Relaxed structures: P42/mnm RuO2(110) on I41/amd ZrSiO4(100)

2 cells of RuO2(110) on 1 of ZrSiO4(100), with [001] along [001]; the film is strained by +4.5% and −3.7% in the plane and +0.7% along its normal. The learned potential PET-MAD placed the film on the substrate, for up to three pairs of terminations. DFT then relaxed up to 6 Å on each side of the interface, with the rest of the substrate held and the rest of the film rigid, and the same atoms of each slab alone.

The slab of I41/amd ZrSiO4(100) alone (48 O, 12 Si and 12 Zr atoms), relaxed in r2SCAN+rVV10:
72
Lattice="5.9897 0 0 0 6.6055 0 0 0 32" pbc="T T F"
O 4.749 3.301 6.574
O 5.731 6.604 6.572
O 3.387 1.187 7.618
O 1.107 2.111 7.617
Si 5.958 3.301 7.632
O 1.106 4.492 7.616
O 3.385 5.413 7.615
Si 4.524 6.603 7.632
Zr 3.065 3.301 7.793
Zr 1.425 6.603 7.792
O 4.981 3.302 8.98
O 5.503 6.604 8.979
O 2.592 3.302 9.83
O 1.899 6.604 9.83
Zr 5.971 0 11.043
Si 1.505 3.302 11.047
Zr 4.512 3.303 11.043
Si 2.987 6.604 11.046
O 4.055 1.22 11.05
O 0.436 2.082 11.051
O 0.436 4.522 11.051
O 4.056 5.385 11.051
O 1.922 0 12.265
O 2.571 3.303 12.265
O 5.565 0 13.132
O 4.917 3.303 13.132
Zr 1.497 0 14.35
Si 4.492 0 14.35
O 3.419 1.218 14.35
O 1.073 2.085 14.35
Si 0 3.303 14.35
Zr 2.995 3.303 14.35
O 1.073 4.521 14.35
O 3.419 5.387 14.35
O 5.565 0 15.568
O 4.917 3.303 15.568
O 1.922 0 16.434
O 2.571 3.303 16.434
Zr 0 0 17.652
Si 2.995 0 17.652
O 4.068 1.218 17.652
O 0.424 2.085 17.652
Si 1.497 3.303 17.652
Zr 4.492 3.303 17.652
O 0.424 4.521 17.652
O 4.068 5.387 17.652
O 1.922 0 18.871
O 2.571 3.303 18.871
O 5.565 0 19.737
O 4.917 3.303 19.737
Zr 1.517 0 20.957
Si 4.5 0 20.956
O 3.432 1.221 20.954
O 1.06 2.082 20.954
Zr 2.975 3.303 20.957
Si 5.982 3.303 20.956
O 1.061 4.524 20.953
O 3.432 5.384 20.954
O 4.892 3.303 22.172
O 5.59 6.605 22.172
O 2.505 3.303 23.023
O 1.988 6.604 23.022
Zr 4.426 3.302 24.212
Zr 0.067 6.604 24.212
O 4.105 1.187 24.381
O 0.388 2.114 24.381
Si 1.529 3.302 24.367
O 0.389 4.489 24.382
O 4.104 5.417 24.382
Si 2.964 6.605 24.367
O 2.741 3.302 25.425
O 1.752 6.604 25.425

The strained slab of P42/mnm RuO2(110) alone (32 O and 16 Ru atoms), relaxed in r2SCAN+rVV10:
48
Lattice="5.9897 0 0 0 6.6055 0 0 0 25.6" pbc="T T F"
O 4.711 3.746 6.709
O 1.717 3.746 6.953
O 0.207 1.723 8.034
O 3.225 1.723 8.033
Ru 0.159 3.746 7.976
Ru 3.276 3.746 7.974
O 0.207 5.77 8.034
O 3.225 5.77 8.033
Ru 1.715 0.444 8.19
Ru 4.712 0.443 8.209
O 1.718 3.747 9.295
O 4.712 3.746 9.354
O 1.715 0.442 10.039
O 4.711 0.442 10.047
Ru 1.717 3.746 11.227
Ru 0.221 0.443 11.302
Ru 3.211 0.443 11.301
O 0.226 2.435 11.266
O 3.207 2.432 11.265
Ru 4.71 3.746 11.271
O 0.226 5.057 11.267
O 3.207 5.059 11.266
O 1.716 0.444 12.542
O 4.711 0.444 12.542
O 1.716 3.744 13.209
O 4.711 3.744 13.209
Ru 1.718 0.444 14.503
Ru 4.713 0.444 14.503
O 0.221 1.748 14.482
O 3.215 1.748 14.482
Ru 0.218 3.745 14.462
Ru 3.213 3.745 14.462
O 0.221 5.742 14.482
O 3.216 5.742 14.482
O 1.715 3.747 15.722
O 4.71 3.747 15.722
O 1.715 0.437 16.451
O 4.71 0.437 16.451
Ru 1.715 3.746 17.581
Ru 4.71 3.746 17.581
Ru 0.213 0.442 17.768
Ru 3.208 0.442 17.768
O 0.217 2.464 17.752
O 3.212 2.464 17.752
O 0.219 5.026 17.753
O 3.214 5.026 17.753
O 1.707 0.444 18.891
O 4.702 0.444 18.891
